Relaxed crystal structures

Zn12W11TeO48 (C2), relaxed in r2SCANh:
{"group": "C2", "cell": {"a": 13.648, "b": 11.416, "c": 10.815, "beta": 111.26}, "sites": [["Zn", "2a", 0, 0, 0], ["Zn", "2a", 0, 0.4998, 0], ["Zn", "4c", 0.0809, 0.3162, 0.8269], ["Zn", "4c", 0.0828, 0.8197, 0.8333], ["Zn", "4c", 0.1594, 0.4919, 0.6617], ["Zn", "4c", 0.1674, 0.9998, 0.6689], ["Zn", "4c", 0.2497, 0.8205, 0.5014], ["W", "2b", 0, 0.7518, 0.5], ["W", "4c", 0.0832, 0.5685, 0.3324], ["W", "4c", 0.0897, 0.0683, 0.3336], ["W", "4c", 0.1664, 0.2517, 0.1625], ["W", "4c", 0.1669, 0.7515, 0.1668], ["W", "4c", 0.2482, 0.5674, 0.9984], ["Te", "2b", 0, 0.2405, 0.5], ["O", "4c", 0.023, 0.9733, 0.1987], ["O", "4c", 0.0243, 0.4722, 0.1963], ["O", "4c", 0.04, 0.11, 0.6329], ["O", "4c", 0.0402, 0.6073, 0.6345], ["O", "4c", 0.0425, 0.7128, 0.1984], ["O", "4c", 0.0446, 0.2109, 0.1971], ["O", "4c", 0.0589, 0.3477, 0.6365], ["O", "4c", 0.0598, 0.8485, 0.6363], ["O", "4c", 0.1064, 0.848, 0.0304], ["O", "4c", 0.1069, 0.3477, 0.0271], ["O", "4c", 0.124, 0.7134, 0.468], ["O", "4c", 0.1253, 0.6063, 0.0313], ["O", "4c", 0.1268, 0.1061, 0.0332], ["O", "4c", 0.1266, 0.213, 0.466], ["O", "4c", 0.1431, 0.9722, 0.471], ["O", "4c", 0.1446, 0.4718, 0.4676], ["O", "4c", 0.1895, 0.4712, 0.8626], ["O", "4c", 0.1904, 0.9721, 0.8643], ["O", "4c", 0.2076, 0.6072, 0.3005], ["O", "4c", 0.2087, 0.7126, 0.8669], ["O", "4c", 0.21, 0.2124, 0.8657], ["O", "4c", 0.211, 0.104, 0.3032], ["O", "4c", 0.2248, 0.8481, 0.3028], ["O", "4c", 0.2266, 0.3463, 0.3004]]}

Zn12W11O44(SO4) (C2), relaxed in r2SCANh:
{"group": "C2", "cell": {"a": 13.617, "b": 11.508, "c": 10.756, "beta": 111.05}, "sites": [["Zn", "2a", 0, 0, 0], ["Zn", "2a", 0, 0.4976, 0], ["Zn", "4c", 0.0824, 0.8195, 0.8333], ["Zn", "4c", 0.0845, 0.3214, 0.8326], ["Zn", "4c", 0.1721, 0.5108, 0.6659], ["Zn", "4c", 0.1752, 0.9968, 0.6683], ["Zn", "4c", 0.2387, 0.8379, 0.4916], ["W", "2b", 0, 0.7533, 0.5], ["W", "4c", 0.0663, 0.0708, 0.3236], ["W", "4c", 0.0821, 0.5708, 0.3322], ["W", "4c", 0.1678, 0.7508, 0.1663], ["W", "4c", 0.1698, 0.2498, 0.1739], ["W", "4c", 0.2495, 0.5672, 0.9975], ["S", "2b", 0, 0.2899, 0.5], ["O", "4c", 0.0235, 0.4731, 0.1975], ["O", "4c", 0.0283, 0.9663, 0.1932], ["O", "4c", 0.04, 0.2147, 0.2042], ["O", "4c", 0.0404, 0.6096, 0.6334], ["O", "4c", 0.0426, 0.7126, 0.198], ["O", "4c", 0.0505, 0.3611, 0.6211], ["O", "4c", 0.058, 0.0904, 0.6656], ["O", "4c", 0.0606, 0.8469, 0.6377], ["O", "4c", 0.0867, 0.2235, 0.4788], ["O", "4c", 0.1067, 0.3429, 0.0341], ["O", "4c", 0.1076, 0.8456, 0.0294], ["O", "4c", 0.1249, 0.7167, 0.4672], ["O", "4c", 0.1259, 0.6064, 0.031], ["O", "4c", 0.1268, 0.1061, 0.0343], ["O", "4c", 0.1373, 0.9831, 0.4676], ["O", "4c", 0.1473, 0.4777, 0.4703], ["O", "4c", 0.1875, 0.4729, 0.8582], ["O", "4c", 0.1946, 0.9676, 0.8711], ["O", "4c", 0.2037, 0.1143, 0.3037], ["O", "4c", 0.2065, 0.6092, 0.2998], ["O", "4c", 0.2081, 0.7129, 0.8599], ["O", "4c", 0.2095, 0.2127, 0.869], ["O", "4c", 0.2258, 0.3503, 0.3084], ["O", "4c", 0.2283, 0.8469, 0.3032]]}

PbZn11W12O48 (C2), relaxed in r2SCANh:
{"group": "C2", "cell": {"a": 13.784, "b": 11.532, "c": 10.846, "beta": 110.81}, "sites": [["Pb", "2a", 0, 0, 0], ["Zn", "2a", 0, 0.4885, 0], ["Zn", "4c", 0.0798, 0.8096, 0.828], ["Zn", "4c", 0.0818, 0.3057, 0.8331], ["Zn", "4c", 0.1646, 0.999, 0.6728], ["Zn", "4c", 0.1657, 0.4946, 0.6658], ["Zn", "4c", 0.2472, 0.8155, 0.5007], ["W", "2b", 0, 0.2476, 0.5], ["W", "2b", 0, 0.7445, 0.5], ["W", "4c", 0.0821, 0.5615, 0.3327], ["W", "4c", 0.0891, 0.065, 0.3439], ["W", "4c", 0.1695, 0.7427, 0.1735], ["W", "4c", 0.1711, 0.2466, 0.167], ["W", "4c", 0.241, 0.5624, 0.9975], ["O", "4c", 0.0244, 0.4647, 0.1985], ["O", "4c", 0.0277, 0.9569, 0.2262], ["O", "4c", 0.0379, 0.1049, 0.6322], ["O", "4c", 0.0399, 0.5999, 0.6341], ["O", "4c", 0.0443, 0.705, 0.2022], ["O", "4c", 0.0454, 0.2018, 0.1942], ["O", "4c", 0.059, 0.3413, 0.6374], ["O", "4c", 0.0611, 0.8403, 0.6333], ["O", "4c", 0.1092, 0.3419, 0.0313], ["O", "4c", 0.1124, 0.8284, 0.0297], ["O", "4c", 0.1223, 0.5981, 0.0328], ["O", "4c", 0.123, 0.7068, 0.4668], ["O", "4c", 0.1245, 0.2112, 0.4691], ["O", "4c", 0.1404, 0.1137, 0.0326], ["O", "4c", 0.142, 0.4679, 0.4697], ["O", "4c", 0.1495, 0.9732, 0.482], ["O", "4c", 0.1885, 0.4665, 0.8615], ["O", "4c", 0.1915, 0.9687, 0.8675], ["O", "4c", 0.2031, 0.7098, 0.8608], ["O", "4c", 0.2062, 0.5996, 0.2997], ["O", "4c", 0.2079, 0.1001, 0.3005], ["O", "4c", 0.21, 0.2037, 0.8606], ["O", "4c", 0.2259, 0.8429, 0.3049], ["O", "4c", 0.227, 0.3407, 0.3038]]}

Zn12CrW11O48 (C2), no spin, relaxed in r2SCANh:
{"group": "C2", "cell": {"a": 13.564, "b": 11.415, "c": 10.777, "beta": 110.93}, "sites": [["Zn", "2a", 0, 0, 0], ["Zn", "2a", 0, 0.4975, 0], ["Zn", "4c", 0.0843, 0.318, 0.8347], ["Zn", "4c", 0.0831, 0.8198, 0.8333], ["Zn", "4c", 0.1717, 0.5056, 0.6674], ["Zn", "4c", 0.1676, 0.9988, 0.6649], ["Zn", "4c", 0.254, 0.817, 0.4994], ["W", "2b", 0, 0.7512, 0.5], ["W", "4c", 0.0829, 0.567, 0.3341], ["W", "4c", 0.0782, 0.0684, 0.3348], ["W", "4c", 0.1669, 0.2509, 0.1694], ["W", "4c", 0.1668, 0.7503, 0.1668], ["W", "4c", 0.2495, 0.5667, 0.9984], ["Cr", "2b", 0, 0.2529, 0.5], ["O", "4c", 0.0231, 0.9718, 0.1963], ["O", "4c", 0.0225, 0.4696, 0.1988], ["O", "4c", 0.0441, 0.104, 0.6353], ["O", "4c", 0.0418, 0.6059, 0.6341], ["O", "4c", 0.0423, 0.7119, 0.1992], ["O", "4c", 0.0407, 0.213, 0.1994], ["O", "4c", 0.0543, 0.338, 0.6258], ["O", "4c", 0.06, 0.8469, 0.6365], ["O", "4c", 0.1073, 0.8468, 0.0309], ["O", "4c", 0.107, 0.3468, 0.0319], ["O", "4c", 0.1246, 0.7121, 0.4674], ["O", "4c", 0.1252, 0.6062, 0.0317], ["O", "4c", 0.1265, 0.1058, 0.034], ["O", "4c", 0.1171, 0.2123, 0.4688], ["O", "4c", 0.1431, 0.9705, 0.4681], ["O", "4c", 0.142, 0.4715, 0.4713], ["O", "4c", 0.1886, 0.4706, 0.8606], ["O", "4c", 0.1917, 0.9705, 0.8657], ["O", "4c", 0.207, 0.6058, 0.3009], ["O", "4c", 0.2087, 0.7119, 0.8634], ["O", "4c", 0.209, 0.211, 0.867], ["O", "4c", 0.2057, 0.1105, 0.3037], ["O", "4c", 0.2293, 0.8464, 0.303], ["O", "4c", 0.2257, 0.3486, 0.3049]]}

CdZn11W12O48 (C2), relaxed in r2SCANh:
{"group": "C2", "cell": {"a": 13.681, "b": 11.47, "c": 10.835, "beta": 110.95}, "sites": [["Cd", "2a", 0, 0, 0], ["Zn", "2a", 0, 0.4972, 0], ["Zn", "4c", 0.082, 0.8171, 0.8307], ["Zn", "4c", 0.0825, 0.3157, 0.8331], ["Zn", "4c", 0.1657, 0.0016, 0.6697], ["Zn", "4c", 0.1662, 0.4998, 0.6661], ["Zn", "4c", 0.2489, 0.82, 0.5009], ["W", "2b", 0, 0.2521, 0.5], ["W", "2b", 0, 0.7504, 0.5], ["W", "4c", 0.0828, 0.5674, 0.333], ["W", "4c", 0.086, 0.0689, 0.3384], ["W", "4c", 0.1684, 0.2515, 0.1664], ["W", "4c", 0.1682, 0.7498, 0.17], ["W", "4c", 0.2457, 0.5676, 0.9986], ["O", "4c", 0.024, 0.4709, 0.1978], ["O", "4c", 0.025, 0.966, 0.212], ["O", "4c", 0.0396, 0.1084, 0.6331], ["O", "4c", 0.0404, 0.6059, 0.6342], ["O", "4c", 0.0434, 0.7113, 0.2003], ["O", "4c", 0.0439, 0.2101, 0.197], ["O", "4c", 0.0595, 0.3472, 0.6366], ["O", "4c", 0.0605, 0.8465, 0.6347], ["O", "4c", 0.1078, 0.3476, 0.0308], ["O", "4c", 0.1098, 0.8415, 0.0303], ["O", "4c", 0.1244, 0.2146, 0.4682], ["O", "4c", 0.1242, 0.6055, 0.0321], ["O", "4c", 0.1237, 0.7123, 0.4671], ["O", "4c", 0.1328, 0.1126, 0.0331], ["O", "4c", 0.1428, 0.4724, 0.4693], ["O", "4c", 0.1458, 0.9749, 0.4756], ["O", "4c", 0.1893, 0.4714, 0.8627], ["O", "4c", 0.1911, 0.9728, 0.8655], ["O", "4c", 0.2065, 0.7136, 0.8639], ["O", "4c", 0.207, 0.6059, 0.3002], ["O", "4c", 0.2077, 0.1059, 0.3009], ["O", "4c", 0.2095, 0.2109, 0.8635], ["O", "4c", 0.2262, 0.8475, 0.304], ["O", "4c", 0.2267, 0.3466, 0.303]]}

Zn11SnW12O48 (C2), relaxed in r2SCANh:
{"group": "C2", "cell": {"a": 13.749, "b": 11.481, "c": 10.845, "beta": 110.92}, "sites": [["Zn", "2a", 0, 0, 0], ["Zn", "4c", 0.0815, 0.3216, 0.8293], ["Zn", "4c", 0.0825, 0.8184, 0.8332], ["Zn", "4c", 0.1653, 0.5086, 0.6711], ["Zn", "4c", 0.166, 0.0049, 0.6663], ["Zn", "4c", 0.2476, 0.3265, 0.5002], ["Sn", "2a", 0, 0.5081, 0], ["W", "2b", 0, 0.2557, 0.5], ["W", "2b", 0, 0.758, 0.5], ["W", "4c", 0.0821, 0.0725, 0.3327], ["W", "4c", 0.0879, 0.5757, 0.3418], ["W", "4c", 0.1685, 0.2542, 0.1721], ["W", "4c", 0.1698, 0.7563, 0.1671], ["W", "4c", 0.2424, 0.0729, 0.9982], ["O", "4c", 0.0243, 0.9755, 0.1982], ["O", "4c", 0.0263, 0.4703, 0.2179], ["O", "4c", 0.0387, 0.6146, 0.6326], ["O", "4c", 0.0403, 0.111, 0.6343], ["O", "4c", 0.0434, 0.2166, 0.2014], ["O", "4c", 0.0443, 0.7129, 0.1948], ["O", "4c", 0.0591, 0.8523, 0.6371], ["O", "4c", 0.0608, 0.3518, 0.6341], ["O", "4c", 0.1083, 0.8515, 0.0309], ["O", "4c", 0.1102, 0.3437, 0.0297], ["O", "4c", 0.1225, 0.1096, 0.0328], ["O", "4c", 0.1232, 0.2178, 0.467], ["O", "4c", 0.1246, 0.721, 0.4693], ["O", "4c", 0.136, 0.6185, 0.0325], ["O", "4c", 0.142, 0.9782, 0.4694], ["O", "4c", 0.1486, 0.4815, 0.479], ["O", "4c", 0.1881, 0.9767, 0.8622], ["O", "4c", 0.1914, 0.4785, 0.8663], ["O", "4c", 0.2052, 0.2192, 0.8629], ["O", "4c", 0.2063, 0.1109, 0.2999], ["O", "4c", 0.208, 0.6109, 0.3005], ["O", "4c", 0.2103, 0.7154, 0.8626], ["O", "4c", 0.2263, 0.354, 0.3041], ["O", "4c", 0.2265, 0.8514, 0.3031]]}

Zn11BeW12O48 (C2), relaxed in r2SCANh:
{"group": "C2", "cell": {"a": 13.533, "b": 11.509, "c": 10.725, "beta": 111.14}, "sites": [["Zn", "2a", 0, 0, 0], ["Zn", "4c", 0.0821, 0.3194, 0.8356], ["Zn", "4c", 0.0849, 0.8219, 0.834], ["Zn", "4c", 0.1654, 0.4971, 0.6609], ["Zn", "4c", 0.1684, 1, 0.6679], ["Zn", "4c", 0.2488, 0.8168, 0.5019], ["Be", "2a", 0, 0.5431, 0], ["W", "2b", 0, 0.2504, 0.5], ["W", "2b", 0, 0.7483, 0.5], ["W", "4c", 0.0804, 0.5672, 0.3246], ["W", "4c", 0.0833, 0.0669, 0.3342], ["W", "4c", 0.1671, 0.7534, 0.1688], ["W", "4c", 0.1681, 0.2477, 0.1669], ["W", "4c", 0.244, 0.5675, 0.9968], ["O", "4c", 0.0225, 0.9717, 0.1968], ["O", "4c", 0.0243, 0.4859, 0.1729], ["O", "4c", 0.0417, 0.1065, 0.6346], ["O", "4c", 0.0418, 0.6037, 0.6369], ["O", "4c", 0.0422, 0.7171, 0.2006], ["O", "4c", 0.0427, 0.2105, 0.199], ["O", "4c", 0.0578, 0.3463, 0.6384], ["O", "4c", 0.0597, 0.845, 0.6358], ["O", "4c", 0.1077, 0.8482, 0.0306], ["O", "4c", 0.1105, 0.3385, 0.029], ["O", "4c", 0.1152, 0.6059, 0.0285], ["O", "4c", 0.1239, 0.7082, 0.467], ["O", "4c", 0.1248, 0.2109, 0.4692], ["O", "4c", 0.13, 0.1015, 0.0346], ["O", "4c", 0.139, 0.4679, 0.4587], ["O", "4c", 0.1428, 0.9707, 0.4709], ["O", "4c", 0.1857, 0.4696, 0.8622], ["O", "4c", 0.1949, 0.9727, 0.8653], ["O", "4c", 0.2051, 0.7088, 0.8637], ["O", "4c", 0.2078, 0.6099, 0.3006], ["O", "4c", 0.209, 0.1042, 0.3039], ["O", "4c", 0.2124, 0.2099, 0.8676], ["O", "4c", 0.2272, 0.3461, 0.3022], ["O", "4c", 0.2282, 0.8496, 0.3053]]}

Zn12W11SeO48 (C2), relaxed in r2SCANh:
{"group": "C2", "cell": {"a": 13.61, "b": 11.386, "c": 10.767, "beta": 111.13}, "sites": [["Zn", "2a", 0, 0, 0], ["Zn", "2a", 0, 0.4969, 0], ["Zn", "4c", 0.0804, 0.3144, 0.8219], ["Zn", "4c", 0.0831, 0.82, 0.8334], ["Zn", "4c", 0.1615, 0.4931, 0.6605], ["Zn", "4c", 0.1672, 0.0012, 0.6684], ["Zn", "4c", 0.2474, 0.3195, 0.4983], ["W", "2b", 0, 0.7521, 0.5], ["W", "4c", 0.0828, 0.5683, 0.3325], ["W", "4c", 0.0866, 0.0695, 0.3363], ["W", "4c", 0.1658, 0.2515, 0.1634], ["W", "4c", 0.1671, 0.7513, 0.1668], ["W", "4c", 0.2468, 0.5663, 0.9958], ["Se", "2b", 0, 0.2409, 0.5], ["O", "4c", 0.0214, 0.9745, 0.1997], ["O", "4c", 0.0236, 0.4702, 0.1975], ["O", "4c", 0.0407, 0.1124, 0.6288], ["O", "4c", 0.0408, 0.6063, 0.6341], ["O", "4c", 0.0422, 0.7124, 0.1983], ["O", "4c", 0.0432, 0.2112, 0.1968], ["O", "4c", 0.0542, 0.339, 0.6261], ["O", "4c", 0.06, 0.8487, 0.6366], ["O", "4c", 0.1063, 0.8483, 0.0304], ["O", "4c", 0.1071, 0.3472, 0.0269], ["O", "4c", 0.1196, 0.2142, 0.4687], ["O", "4c", 0.1244, 0.6059, 0.03], ["O", "4c", 0.1243, 0.7137, 0.4675], ["O", "4c", 0.1276, 0.1048, 0.0356], ["O", "4c", 0.1427, 0.9716, 0.4717], ["O", "4c", 0.145, 0.472, 0.4683], ["O", "4c", 0.1878, 0.4694, 0.8591], ["O", "4c", 0.1916, 0.9719, 0.8654], ["O", "4c", 0.2074, 0.6072, 0.3], ["O", "4c", 0.2082, 0.7116, 0.8653], ["O", "4c", 0.2096, 0.1066, 0.3073], ["O", "4c", 0.2101, 0.2115, 0.8666], ["O", "4c", 0.2259, 0.3467, 0.3015], ["O", "4c", 0.2257, 0.8484, 0.3029]]}

Zn12W11MoO48 (C2), relaxed in r2SCANh:
{"group": "C2", "cell": {"a": 13.596, "b": 11.426, "c": 10.812, "beta": 111.03}, "sites": [["Zn", "2a", 0, 0, 0], ["Zn", "2a", 0, 0.5004, 0], ["Zn", "4c", 0.0834, 0.32, 0.8333], ["Zn", "4c", 0.0838, 0.8197, 0.835], ["Zn", "4c", 0.1669, 0.5002, 0.6661], ["Zn", "4c", 0.1683, 0.0023, 0.6675], ["Zn", "4c", 0.2497, 0.82, 0.5006], ["W", "2b", 0, 0.2517, 0.5], ["W", "4c", 0.0815, 0.5684, 0.3332], ["W", "4c", 0.0833, 0.0683, 0.3335], ["W", "4c", 0.1666, 0.2516, 0.1666], ["W", "4c", 0.1669, 0.7516, 0.1678], ["W", "4c", 0.2498, 0.5683, 0.9999], ["Mo", "2b", 0, 0.7547, 0.5], ["O", "4c", 0.0234, 0.9721, 0.1975], ["O", "4c", 0.0236, 0.4719, 0.1968], ["O", "4c", 0.0411, 0.1071, 0.6343], ["O", "4c", 0.0424, 0.2129, 0.1991], ["O", "4c", 0.0418, 0.6062, 0.6356], ["O", "4c", 0.042, 0.7131, 0.1992], ["O", "4c", 0.0593, 0.8475, 0.6361], ["O", "4c", 0.0598, 0.3477, 0.6361], ["O", "4c", 0.107, 0.3477, 0.0306], ["O", "4c", 0.1069, 0.8477, 0.0313], ["O", "4c", 0.1231, 0.7129, 0.4679], ["O", "4c", 0.1243, 0.2129, 0.4676], ["O", "4c", 0.1257, 0.1072, 0.0324], ["O", "4c", 0.1258, 0.6072, 0.0324], ["O", "4c", 0.143, 0.4721, 0.4689], ["O", "4c", 0.1427, 0.9723, 0.47], ["O", "4c", 0.1905, 0.4719, 0.8641], ["O", "4c", 0.19, 0.9723, 0.8636], ["O", "4c", 0.2075, 0.1071, 0.3012], ["O", "4c", 0.2069, 0.6082, 0.301], ["O", "4c", 0.209, 0.2129, 0.8651], ["O", "4c", 0.2091, 0.7128, 0.866], ["O", "4c", 0.2263, 0.8483, 0.3035], ["O", "4c", 0.227, 0.3478, 0.3026]]}
